Relaxed structures from a DFT study of a vacancy of Ga next to a vacancy of O in InGaZnO4 (P2/m)

They can include metastable forms and reference structures, such as a clean host or a free molecule. Learned potentials proposed many of the starting structures, and made any amorphous part.

A periodic cell (Ga23In24O95Zn24, net moment 1 μB), relaxed in HSE06:
166
Lattice="-9.4983 3.2922 -8.6329 -2.0037 -9.8765 8.6329 -7.7547 6.5843 8.6329" pbc="T T T"
O -11.453 4.962 -5.441
O -8.595 3.292 -5.321
In -10.508 0.032 -4.353
In -7.624 1.647 -4.281
In -10.508 3.269 -4.291
O -6.6 -0.001 -3.271
O -12.437 3.347 -3.292
O -9.557 -1.636 -3.179
O -9.499 1.645 -3.147
Zn -12.438 0.005 -1.331
Zn -6.685 -0.004 -1.299
Zn -12.44 3.304 -1.325
Zn -6.686 3.296 -1.318
Ga -9.55 4.933 -1.254
Zn -12.44 6.588 -1.34
Ga -15.301 8.22 -1.252
Ga -9.563 -1.636 -1.245
Ga -9.538 1.647 -1.227
Ga -3.774 1.639 -1.212
O -10.458 -3.291 -1.029
O -10.464 0.004 -1.025
O -10.461 3.294 -1.043
O -7.713 -1.647 -0.91
O -7.687 1.647 -0.908
O -13.461 1.654 -0.933
O -13.451 4.95 -0.924
O -4.648 -0.092 -0.815
O -9.543 -4.944 0.927
O -9.552 -1.636 0.944
O -9.548 1.654 0.922
O -3.79 1.746 0.915
O -15.291 4.927 0.896
O -9.538 4.931 0.928
O -15.291 8.202 0.926
O -6.809 -3.312 1.025
O -12.537 -3.221 1.037
O -12.539 0.026 1.039
O -6.823 0.014 1.039
O -0.963 0.204 1.007
O -6.792 3.302 1.034
O -12.538 3.297 1.058
O -12.534 6.585 1.067
Ga -7.714 -4.964 1.244
Ga -7.713 -1.651 1.232
Ga -13.46 -1.596 1.244
Ga -13.468 1.66 1.215
Ga -13.463 4.941 1.209
Zn -10.519 -6.616 1.342
Zn -4.873 -3.52 1.295
Zn -10.558 -3.291 1.318
Zn -10.565 0.015 1.345
Zn -4.896 0.205 1.298
Ga -7.724 1.671 1.271
Zn -10.561 3.294 1.332
Zn -16.34 6.571 1.363
O -7.688 -4.944 3.183
O -4.815 -3.278 3.209
O -7.685 -1.656 3.163
O -13.459 -1.631 3.187
O -4.816 -0.03 3.205
O -13.485 1.639 3.168
O -7.695 1.651 3.201
O -13.491 4.941 3.163
O -7.697 4.929 3.198
O -13.455 8.246 3.192
O -10.608 -3.289 3.305
O -1.925 -1.619 3.336
O -10.609 0.032 3.337
O -16.353 3.3 3.33
O -10.591 3.277 3.319
O -4.868 3.295 3.32
O -10.593 6.573 3.314
O -16.319 6.585 3.352
In -12.534 3.28 4.214
In -12.521 6.591 4.231
In -6.75 -6.591 4.338
In -9.629 -4.937 4.308
In -3.865 -4.949 4.315
In -12.502 -3.282 4.326
In -6.732 -3.287 4.279
In -15.384 -1.634 4.307
In -9.626 -1.644 4.3
In -3.81 -1.645 4.283
In -12.515 0.011 4.318
In -6.733 -0.009 4.28
In -15.388 1.654 4.329
In -3.878 1.654 4.312
In -9.612 4.918 4.334
In -9.631 1.653 4.417
In -6.761 3.288 4.384
In -15.383 4.943 4.354
O -8.644 -6.576 5.324
O -2.912 -6.608 5.341
O -14.404 -3.272 5.311
O -8.637 -3.295 5.289
O -2.928 -3.335 5.332
O -14.412 0.009 5.317
O -8.624 -0.038 5.293
O -14.383 3.297 5.348
O -11.64 4.933 5.345
O -11.558 -4.941 5.431
O -5.793 -4.924 5.41
O -5.759 -1.655 5.382
O -11.558 -1.638 5.433
O -5.779 1.605 5.409
O -11.645 1.694 5.45
O -8.654 3.297 5.361
O -5.813 -8.287 5.49
O -17.311 1.644 5.455
Ga -11.532 4.928 7.187
Zn -2.938 -6.577 7.322
Zn -8.693 -3.301 7.278
Ga -5.796 -1.639 7.343
Zn -14.45 -0.008 7.299
Zn -8.687 -0.029 7.299
Zn -14.444 3.292 7.324
Zn -8.711 6.518 7.299
Ga -5.801 -4.924 7.366
Ga -11.555 -1.654 7.379
Ga -17.317 1.636 7.397
Ga -11.552 1.625 7.39
Ga -5.805 1.645 7.387
O -6.71 -3.281 7.548
O -6.705 -0.009 7.539
O -9.743 1.577 7.517
Zn -8.726 3.296 7.517
O -6.674 3.293 7.474
O -9.783 4.952 7.547
O -6.697 -6.581 7.556
O -12.468 -3.3 7.578
O -18.235 -0.012 7.6
O -12.483 -0.013 7.586
O -3.925 -8.258 7.74
O -9.714 -4.938 7.688
O -3.97 -4.933 7.698
O -9.718 -1.677 7.682
O -15.46 -1.646 7.71
O -15.466 1.639 7.701
O -12.412 3.371 7.803
O -5.807 -1.629 9.543
O -11.489 1.556 9.546
O -8.647 3.023 9.523
O -5.802 -4.901 9.552
O -11.541 -1.676 9.556
O -8.79 -3.308 9.678
O -8.786 -0.062 9.657
O -14.538 -0.009 9.681
Ga -3.969 -8.11 9.923
Ga -9.708 -4.937 9.891
Ga -15.457 -1.655 9.863
Ga -9.702 -1.673 9.878
Ga -9.644 1.6 9.927
Zn -6.841 -6.501 9.981
Zn -12.562 -3.311 9.953
Zn -6.819 -3.257 9.952
Zn -12.562 -0.059 9.964
Zn -6.82 0.016 9.963
O -9.708 -1.649 11.829
O -6.857 -3.275 11.937
O -9.705 1.613 11.854
O -12.613 -0.021 11.959
In -8.755 -3.292 12.937
In -11.627 -1.663 12.961
In -8.756 -0.003 12.975
O -10.649 -3.295 13.948
O -7.79 -4.908 14.062

A periodic cell (Ga23In24O95Zn24, charge -1), relaxed in HSE06:
166
Lattice="-9.4983 3.2922 -8.6329 -2.0037 -9.8765 8.6329 -7.7547 6.5843 8.6329" pbc="T T T"
O -11.455 4.968 -5.436
O -8.576 3.289 -5.303
In -10.513 3.266 -4.361
In -10.513 0.026 -4.343
In -7.63 1.648 -4.281
O -6.615 -0.004 -3.277
O -12.432 3.343 -3.302
O -9.556 -1.633 -3.182
O -9.509 1.647 -3.149
Zn -12.442 0.007 -1.326
Zn -6.689 -0.005 -1.305
Zn -12.433 3.304 -1.34
Zn -6.704 3.303 -1.32
Ga -9.554 4.933 -1.265
Zn -12.432 6.584 -1.349
Ga -15.285 8.22 -1.258
Ga -9.565 -1.642 -1.247
Ga -9.544 1.648 -1.235
Ga -3.805 1.66 -1.234
O -10.454 -3.291 -1.032
O -10.464 0.003 -1.023
O -10.462 3.295 -1.029
O -7.715 -1.648 -0.911
O -7.694 1.646 -0.905
O -13.462 1.663 -0.932
O -13.445 4.948 -0.924
O -4.668 -0.092 -0.824
O -9.53 -4.95 0.916
O -9.554 -1.642 0.948
O -0.895 0.258 0.882
O -9.553 1.653 0.931
O -3.753 1.728 0.903
O -15.288 4.93 0.89
O -9.536 4.935 0.939
O -15.295 8.214 0.916
O -6.811 -3.31 1.032
O -12.546 -3.229 1.023
O -12.541 0.023 1.039
O -6.821 0.013 1.043
O -6.797 3.303 1.046
O -12.535 3.294 1.067
O -12.527 6.583 1.081
Ga -7.714 -4.967 1.242
Ga -7.716 -1.651 1.234
Ga -13.462 -1.612 1.233
Ga -13.467 1.658 1.215
Ga -13.46 4.941 1.204
Zn -10.594 -6.618 1.341
Zn -4.879 -3.525 1.296
Zn -10.571 -3.315 1.301
Zn -10.567 0.008 1.342
Zn -4.882 0.213 1.291
Ga -7.725 1.669 1.267
Zn -10.556 3.3 1.346
Zn -16.337 6.587 1.356
O -7.687 -4.943 3.183
O -4.822 -3.285 3.212
O -7.686 -1.658 3.166
O -13.458 -1.629 3.182
O -4.819 -0.04 3.2
O -13.485 1.637 3.167
O -7.696 1.644 3.198
O -13.498 4.938 3.156
O -7.7 4.933 3.224
O -13.473 8.244 3.177
O -10.607 -3.29 3.299
O -1.944 -1.652 3.344
O -10.611 0.031 3.336
O -16.349 3.305 3.317
O -10.583 3.292 3.335
O -4.864 3.281 3.299
O -16.326 6.585 3.346
O -10.581 6.576 3.346
In -12.533 3.281 4.209
In -12.532 6.592 4.214
In -6.76 -6.593 4.32
In -3.867 -4.953 4.31
In -9.634 -4.941 4.312
In -12.505 -3.289 4.315
In -6.736 -3.292 4.284
In -3.814 -1.652 4.291
In -15.384 -1.639 4.286
In -9.63 -1.649 4.298
In -12.517 0.006 4.319
In -6.732 -0.012 4.277
In -15.391 1.654 4.327
In -3.87 1.651 4.295
In -15.387 4.945 4.345
In -9.63 1.651 4.407
In -6.754 3.283 4.371
In -9.608 4.929 4.41
O -8.643 -6.576 5.328
O -2.892 -6.575 5.33
O -14.408 -3.271 5.306
O -8.641 -3.297 5.291
O -2.938 -3.344 5.342
O -14.413 0.004 5.312
O -8.625 -0.041 5.29
O -14.384 3.299 5.341
O -11.67 4.932 5.343
O -11.567 -4.946 5.425
O -5.8 -4.929 5.413
O -5.763 -1.658 5.387
O -11.561 -1.643 5.429
O -5.771 1.596 5.404
O -17.29 1.673 5.449
O -11.644 1.692 5.449
O -8.64 3.27 5.364
O -5.89 -8.28 5.461
Ga -11.547 4.929 7.185
Zn -2.945 -6.564 7.324
Zn -8.701 -3.304 7.286
Ga -5.8 -1.64 7.349
Zn -14.447 -0.011 7.295
Zn -8.692 -0.036 7.296
Zn -14.443 3.294 7.317
Ga -5.811 -4.922 7.367
Ga -11.553 -1.659 7.381
Ga -17.304 1.631 7.406
Ga -11.556 1.621 7.39
Ga -5.801 1.647 7.382
O -6.718 -3.278 7.547
O -18.163 -0.019 7.506
O -6.708 -0.008 7.542
O -9.748 1.566 7.534
Zn -8.722 3.295 7.509
O -6.663 3.292 7.47
O -9.796 4.924 7.481
Zn -8.727 6.555 7.516
O -3.999 -8.172 7.552
O -6.731 -6.563 7.581
O -12.467 -3.303 7.574
O -12.481 -0.019 7.581
O -9.723 -4.937 7.682
O -3.983 -4.913 7.704
O -15.44 -1.656 7.718
O -9.72 -1.678 7.671
O -15.444 1.642 7.697
O -12.422 3.363 7.803
O -5.809 -1.633 9.544
O -8.637 3.01 9.508
O -5.809 -4.894 9.562
O -11.538 -1.683 9.555
O -11.497 1.55 9.552
O -8.798 -3.312 9.677
O -8.791 -0.076 9.667
O -14.53 -0.009 9.688
Ga -3.902 -8.194 9.9
Ga -9.712 -4.939 9.927
Ga -15.466 -1.652 9.854
Ga -9.708 -1.682 9.918
Ga -9.645 1.597 9.916
Zn -6.821 -6.525 9.955
Zn -12.556 -3.312 9.991
Zn -6.829 -3.258 9.969
Zn -12.558 -0.07 9.986
Zn -6.821 0.021 9.953
O -9.703 1.618 11.842
O -6.875 -3.272 11.949
O -9.716 -1.662 11.855
O -12.606 -0.038 11.975
In -8.764 -3.292 13.012
In -8.755 -0.003 12.96
In -11.634 -1.671 13.06
O -7.764 -4.942 14.048
O -10.646 -3.299 14.014

A periodic cell (Ga23In24O95Zn24, net moment 1 μB), relaxed in DD-r2SCAN (24.7% exact exchange):
166
Lattice="-9.4467 3.2725 -8.5453 -1.9887 -9.8174 8.5453 -7.7065 6.545 8.5453" pbc="T T T"
O -11.389 4.929 -5.386
O -8.546 3.27 -5.264
In -10.451 0.029 -4.32
In -7.582 1.635 -4.231
In -10.45 3.247 -4.246
O -12.366 3.324 -3.251
O -6.561 -0.004 -3.232
O -9.506 -1.628 -3.145
O -9.451 1.631 -3.112
Zn -12.364 0.001 -1.307
Zn -6.645 -0.007 -1.276
Zn -12.366 3.28 -1.299
Zn -6.646 3.272 -1.291
Zn -12.369 6.547 -1.316
Ga -9.511 -1.629 -1.226
Ga -9.486 1.632 -1.208
Ga -3.754 1.624 -1.193
Ga -9.498 4.901 -1.232
Ga -15.216 8.172 -1.231
O -10.399 -3.274 -1.015
O -10.404 0 -1.007
O -10.401 3.269 -1.025
O -7.672 -1.64 -0.902
O -13.384 1.64 -0.921
O -7.646 1.632 -0.9
O -13.376 4.918 -0.913
O -4.623 -0.096 -0.802
O -9.487 -4.917 0.922
O -9.497 -1.631 0.939
O -9.491 1.639 0.917
O -3.772 1.729 0.913
O -15.203 4.898 0.889
O -9.481 4.898 0.921
O -15.197 8.15 0.916
O -6.77 -3.293 1.016
O -12.465 -3.209 1.027
O -12.466 0.021 1.028
O -6.784 0.01 1.031
O -0.959 0.185 1.019
O -12.466 3.274 1.047
O -6.753 3.276 1.02
O -12.462 6.544 1.055
Ga -7.668 -4.934 1.23
Ga -13.38 -1.592 1.227
Ga -7.669 -1.643 1.219
Ga -13.388 1.646 1.199
Ga -13.385 4.91 1.192
Zn -10.453 -6.583 1.327
Zn -4.842 -3.488 1.278
Zn -10.5 -3.275 1.301
Zn -10.505 0.011 1.328
Zn -4.865 0.189 1.282
Ga -7.677 1.656 1.259
Zn -10.501 3.269 1.311
Zn -16.243 6.533 1.343
O -7.641 -1.648 3.134
O -13.406 1.625 3.134
O -13.414 4.909 3.128
O -7.642 -4.917 3.153
O -4.788 -3.259 3.179
O -13.38 -1.625 3.154
O -4.789 -0.034 3.176
O -7.651 1.64 3.173
O -7.65 4.893 3.162
O -13.376 8.198 3.158
O -10.546 -3.272 3.273
O -1.918 -1.608 3.294
O -10.546 0.03 3.305
O -16.258 3.278 3.294
O -10.527 3.252 3.283
O -4.841 3.273 3.287
O -16.22 6.544 3.316
O -10.53 6.532 3.273
In -6.693 -3.27 4.241
In -3.788 -1.637 4.249
In -6.694 -0.012 4.244
In -12.46 3.259 4.167
In -12.447 6.549 4.184
In -6.709 -6.554 4.3
In -9.572 -4.91 4.27
In -3.842 -4.922 4.274
In -12.429 -3.266 4.285
In -15.294 -1.626 4.265
In -9.57 -1.637 4.262
In -12.441 0.008 4.278
In -15.298 1.642 4.286
In -3.854 1.641 4.269
In -6.72 3.267 4.347
In -15.293 4.912 4.313
In -9.556 4.887 4.287
In -9.575 1.64 4.38
O -8.586 -3.277 5.245
O -2.896 -6.573 5.292
O -8.591 -6.539 5.28
O -14.32 -3.256 5.263
O -2.905 -3.317 5.282
O -5.726 -1.648 5.338
O -14.327 0.007 5.268
O -8.573 -0.04 5.25
O -14.297 3.275 5.298
O -8.605 3.279 5.316
O -11.571 4.901 5.29
O -5.777 -8.243 5.438
O -11.491 -4.914 5.383
O -5.758 -4.897 5.363
O -11.491 -1.631 5.385
O -17.211 1.63 5.403
O -5.743 1.593 5.362
O -11.579 1.686 5.401
Ga -11.465 4.897 7.119
Zn -8.638 -3.285 7.218
Zn -14.364 -0.007 7.235
Zn -8.633 -0.029 7.241
Zn -8.658 6.475 7.223
Zn -2.92 -6.545 7.258
Ga -5.767 -4.899 7.302
Ga -11.489 -1.645 7.314
Ga -5.762 -1.632 7.281
Ga -17.218 1.624 7.329
Ga -11.487 1.617 7.325
Ga -5.772 1.634 7.32
Zn -14.357 3.271 7.259
O -9.686 1.569 7.449
Zn -8.671 3.279 7.439
O -6.633 3.273 7.403
O -6.654 -6.547 7.485
O -12.394 -3.282 7.509
O -6.668 -3.265 7.482
O -18.132 -0.013 7.534
O -12.409 -0.013 7.514
O -6.663 -0.011 7.471
O -9.728 4.923 7.475
O -9.656 -4.912 7.614
O -3.944 -4.907 7.622
O -9.662 -1.669 7.607
O -15.369 -1.637 7.631
O -15.377 1.629 7.624
O -3.902 -8.217 7.672
O -12.34 3.353 7.729
O -5.769 -1.62 9.448
O -8.595 3.009 9.433
O -5.764 -4.877 9.458
O -11.471 -1.665 9.461
O -11.424 1.548 9.451
O -8.737 -3.291 9.578
O -8.733 -0.061 9.553
O -14.452 -0.008 9.579
Ga -3.946 -8.068 9.815
Ga -9.646 -4.912 9.784
Zn -12.487 -3.293 9.84
Zn -6.777 -3.24 9.842
Ga -9.641 -1.664 9.769
Ga -15.36 -1.645 9.76
Ga -9.588 1.591 9.816
Zn -6.801 -6.467 9.874
Zn -12.49 -0.057 9.856
Zn -6.78 0.017 9.855
O -9.646 -1.639 11.703
O -9.648 1.599 11.73
O -6.811 -3.258 11.812
O -12.539 -0.021 11.835
In -8.699 -3.274 12.801
In -11.556 -1.655 12.825
In -8.702 -0.005 12.845
O -10.583 -3.276 13.803
O -7.741 -4.877 13.925

A periodic cell (Ga23In24O95Zn24, charge -1), relaxed in DD-r2SCAN (24.7% exact exchange):
166
Lattice="-9.4467 3.2725 -8.5453 -1.9887 -9.8174 8.5453 -7.7065 6.545 8.5453" pbc="T T T"
O -11.392 4.939 -5.388
O -8.524 3.267 -5.254
In -10.454 0.023 -4.316
In -10.455 3.244 -4.332
In -7.587 1.636 -4.236
O -12.357 3.32 -3.268
O -9.504 -1.624 -3.151
O -6.575 -0.006 -3.241
O -9.462 1.635 -3.121
Zn -12.366 0.005 -1.306
Zn -6.649 -0.007 -1.285
Zn -12.357 3.282 -1.321
Zn -6.665 3.279 -1.297
Zn -12.358 6.542 -1.329
Ga -9.512 -1.634 -1.232
Ga -9.493 1.635 -1.223
Ga -3.786 1.645 -1.215
Ga -9.501 4.9 -1.248
Ga -15.196 8.17 -1.24
O -10.393 -3.273 -1.02
O -10.403 0.001 -1.01
O -10.401 3.271 -1.014
O -7.673 -1.64 -0.906
O -7.654 1.632 -0.901
O -13.384 1.651 -0.924
O -13.367 4.915 -0.916
O -4.642 -0.096 -0.813
O -9.473 -4.923 0.908
O -9.498 -1.636 0.94
O -0.89 0.25 0.877
O -9.495 1.639 0.923
O -3.735 1.714 0.895
O -15.198 4.902 0.88
O -9.479 4.903 0.928
O -15.2 8.164 0.902
O -6.771 -3.289 1.02
O -12.473 -3.214 1.007
O -12.467 0.02 1.025
O -6.781 0.009 1.03
O -6.759 3.279 1.031
O -12.462 3.273 1.055
O -12.453 6.543 1.067
Ga -7.667 -4.937 1.225
Ga -13.381 -1.605 1.214
Ga -7.671 -1.643 1.218
Ga -13.386 1.645 1.196
Ga -13.38 4.911 1.185
Zn -10.529 -6.583 1.317
Zn -4.847 -3.492 1.277
Zn -10.512 -3.299 1.282
Zn -10.507 0.005 1.321
Zn -4.85 0.198 1.273
Ga -7.679 1.655 1.251
Zn -10.494 3.276 1.322
Zn -16.239 6.551 1.333
O -7.64 -4.914 3.15
O -13.376 -1.622 3.146
O -7.642 -1.649 3.134
O -13.405 1.623 3.131
O -13.419 4.907 3.118
O -13.393 8.196 3.141
O -4.795 -3.265 3.18
O -4.792 -0.044 3.168
O -7.65 1.632 3.166
O -7.655 4.9 3.189
O -10.544 -3.273 3.263
O -1.939 -1.644 3.295
O -10.547 0.03 3.3
O -16.252 3.284 3.277
O -10.517 3.27 3.298
O -4.837 3.259 3.261
O -16.226 6.544 3.307
O -10.515 6.535 3.308
In -6.696 -3.274 4.244
In -15.292 -1.631 4.238
In -6.692 -0.015 4.237
In -3.845 1.638 4.249
In -12.458 3.26 4.16
In -12.457 6.551 4.164
In -6.719 -6.555 4.279
In -9.577 -4.914 4.269
In -3.843 -4.925 4.264
In -12.431 -3.273 4.271
In -9.573 -1.641 4.256
In -3.792 -1.644 4.253
In -12.442 0.004 4.277
In -15.3 1.643 4.28
In -6.712 3.261 4.33
In -15.296 4.913 4.301
In -9.573 1.639 4.365
In -9.551 4.898 4.369
O -8.589 -3.279 5.244
O -8.574 -0.042 5.244
O -8.591 -6.538 5.279
O -2.873 -6.537 5.28
O -14.323 -3.253 5.254
O -2.914 -3.326 5.288
O -5.729 -1.65 5.34
O -14.328 0.002 5.26
O -8.587 3.248 5.317
O -14.296 3.277 5.288
O -11.604 4.901 5.287
O -5.855 -8.236 5.409
O -11.499 -4.921 5.371
O -5.764 -4.902 5.363
O -11.492 -1.635 5.378
O -5.734 1.584 5.354
O -17.188 1.663 5.394
O -11.575 1.684 5.399
Ga -11.48 4.899 7.115
Zn -8.645 -3.287 7.223
Zn -14.36 -0.011 7.228
Zn -8.637 -0.037 7.234
Zn -14.354 3.274 7.249
Zn -2.922 -6.527 7.257
Ga -5.776 -4.896 7.3
Ga -11.486 -1.65 7.313
Ga -5.764 -1.632 7.284
Ga -17.202 1.621 7.334
Ga -11.49 1.613 7.323
Ga -5.765 1.635 7.312
O -18.053 -0.02 7.433
Zn -8.664 3.278 7.43
O -6.619 3.271 7.396
O -9.738 4.893 7.398
Zn -8.668 6.512 7.436
O -3.975 -8.126 7.481
O -6.688 -6.527 7.507
O -12.392 -3.286 7.5
O -6.675 -3.261 7.478
O -12.405 -0.019 7.505
O -6.665 -0.009 7.471
O -9.691 1.556 7.468
O -9.666 -4.911 7.605
O -3.957 -4.886 7.624
O -9.662 -1.67 7.595
O -15.346 -1.647 7.637
O -15.353 1.633 7.617
O -12.347 3.346 7.728
O -5.769 -1.624 9.445
O -8.584 2.996 9.416
O -5.77 -4.869 9.466
O -11.469 -1.673 9.456
O -11.432 1.541 9.456
O -8.744 -3.295 9.574
O -8.737 -0.076 9.563
O -14.442 -0.008 9.584
Ga -15.367 -1.642 9.748
Ga -3.878 -8.148 9.786
Zn -6.781 -6.49 9.844
Ga -9.651 -4.913 9.818
Ga -9.647 -1.674 9.807
Zn -6.78 0.022 9.842
Ga -9.588 1.587 9.798
Zn -12.48 -3.294 9.879
Zn -6.787 -3.241 9.855
Zn -12.484 -0.07 9.877
O -9.656 -1.655 11.729
O -9.646 1.603 11.713
O -6.83 -3.254 11.82
O -12.53 -0.041 11.851
In -8.7 -0.004 12.825
In -8.706 -3.274 12.878
In -11.562 -1.662 12.929
O -7.712 -4.913 13.907
O -10.577 -3.28 13.877

A periodic cell (Ga23In24O95Zn24, charge -1), relaxed in r2SCAN:
166
Lattice="-9.5138 3.2959 -8.5977 -2.0024 -9.8877 8.5977 -7.7605 6.5918 8.5977" pbc="T T T"
O -11.471 4.973 -5.43
O -8.584 3.288 -5.294
In -10.53 3.266 -4.361
In -10.529 0.024 -4.345
In -7.64 1.648 -4.258
O -6.62 -0.005 -3.251
O -12.445 3.345 -3.286
O -9.573 -1.636 -3.168
O -9.531 1.647 -3.138
Zn -12.455 0.006 -1.315
Zn -6.696 -0.007 -1.287
Zn -12.446 3.307 -1.329
Zn -6.712 3.305 -1.3
Ga -9.57 4.935 -1.252
Zn -12.446 6.588 -1.337
Ga -9.582 -1.645 -1.236
Ga -9.562 1.648 -1.227
Ga -3.811 1.66 -1.216
Ga -15.304 8.227 -1.245
O -10.472 -3.298 -1.021
O -10.483 0.001 -1.011
O -10.482 3.295 -1.015
O -7.726 -1.652 -0.911
O -7.706 1.646 -0.904
O -13.474 1.664 -0.93
O -13.458 4.951 -0.92
O -4.676 -0.099 -0.809
O -9.546 -4.961 0.912
O -9.569 -1.647 0.941
O -0.899 0.234 0.881
O -9.566 1.652 0.927
O -3.765 1.726 0.899
O -15.31 4.938 0.883
O -9.55 4.94 0.931
O -15.313 8.22 0.907
O -6.818 -3.313 1.019
O -12.553 -3.237 1.009
O -12.55 0.021 1.025
O -6.827 0.01 1.03
O -6.803 3.304 1.032
O -12.545 3.296 1.059
O -12.537 6.589 1.073
Ga -7.722 -4.974 1.228
Ga -7.725 -1.655 1.22
Ga -13.474 -1.618 1.217
Ga -13.478 1.657 1.201
Ga -13.475 4.945 1.192
Zn -10.606 -6.633 1.323
Zn -4.881 -3.513 1.282
Zn -10.584 -3.323 1.286
Zn -10.581 0.005 1.324
Zn -4.882 0.194 1.277
Ga -7.732 1.668 1.252
Zn -10.569 3.301 1.327
Zn -16.355 6.596 1.341
O -7.697 -1.66 3.15
O -13.499 1.633 3.15
O -13.516 4.941 3.138
O -7.696 -4.95 3.166
O -4.829 -3.287 3.191
O -13.47 -1.633 3.162
O -4.825 -0.045 3.179
O -7.706 1.645 3.182
O -7.712 4.936 3.208
O -13.489 8.255 3.16
O -10.616 -3.297 3.275
O -1.952 -1.656 3.298
O -10.622 0.029 3.313
O -16.363 3.308 3.293
O -10.59 3.294 3.312
O -4.872 3.284 3.274
O -16.338 6.591 3.322
O -10.588 6.581 3.323
In -12.545 3.283 4.188
In -12.544 6.598 4.193
In -6.766 -6.602 4.307
In -3.869 -4.961 4.284
In -9.644 -4.949 4.296
In -12.519 -3.297 4.294
In -6.743 -3.297 4.269
In -9.64 -1.653 4.282
In -3.816 -1.656 4.275
In -15.4 -1.643 4.263
In -12.529 0.004 4.306
In -6.739 -0.015 4.261
In -15.407 1.654 4.309
In -3.87 1.65 4.268
In -15.403 4.948 4.334
In -9.639 1.651 4.385
In -6.76 3.285 4.356
In -9.619 4.933 4.399
O -8.652 -6.584 5.32
O -2.894 -6.584 5.317
O -2.935 -3.35 5.324
O -14.424 -3.278 5.29
O -8.649 -3.302 5.283
O -14.429 0.001 5.3
O -8.635 -0.041 5.284
O -14.395 3.299 5.33
O -11.685 4.936 5.324
O -5.892 -8.295 5.448
O -11.58 -4.957 5.407
O -5.802 -4.936 5.397
O -5.767 -1.661 5.373
O -11.571 -1.649 5.414
O -5.773 1.595 5.387
O -17.31 1.675 5.429
O -11.65 1.695 5.438
O -8.649 3.269 5.363
Ga -11.558 4.933 7.167
Zn -2.943 -6.572 7.302
Ga -5.817 -4.928 7.348
Zn -8.707 -3.31 7.27
Ga -5.805 -1.642 7.331
Zn -14.461 -0.013 7.277
Zn -8.697 -0.038 7.281
Zn -14.455 3.297 7.299
Ga -11.568 -1.664 7.362
Ga -17.325 1.631 7.381
Ga -11.569 1.622 7.375
Ga -5.806 1.648 7.358
O -6.671 3.294 7.441
O -9.802 4.928 7.45
O -3.997 -8.182 7.544
O -6.728 -3.282 7.528
O -18.186 -0.022 7.482
O -6.717 -0.008 7.52
O -9.754 1.566 7.537
Zn -8.724 3.303 7.475
Zn -8.729 6.556 7.481
O -6.74 -6.571 7.558
O -12.485 -3.309 7.552
O -9.727 -1.682 7.648
O -12.498 -0.021 7.557
O -9.732 -4.944 7.656
O -3.982 -4.92 7.673
O -15.452 -1.662 7.686
O -15.459 1.642 7.666
O -12.436 3.371 7.784
O -5.813 -4.904 9.52
O -11.552 -1.684 9.513
O -5.811 -1.635 9.5
O -11.516 1.553 9.513
O -8.645 3.035 9.473
O -8.799 -3.319 9.629
O -8.789 -0.076 9.618
O -14.541 -0.01 9.638
Ga -3.9 -8.211 9.832
Ga -15.476 -1.656 9.807
Ga -9.651 1.602 9.843
Zn -6.828 -6.536 9.901
Ga -9.719 -4.946 9.874
Zn -12.568 -3.317 9.938
Zn -6.832 -3.264 9.913
Ga -9.713 -1.684 9.86
Zn -12.574 -0.069 9.934
Zn -6.824 0.021 9.902
O -9.725 -1.667 11.797
O -9.712 1.616 11.776
O -6.877 -3.276 11.887
O -12.619 -0.043 11.917
In -8.761 -0.003 12.899
In -8.768 -3.297 12.955
In -11.642 -1.674 13.003
O -7.765 -4.948 13.994
O -10.651 -3.302 13.975
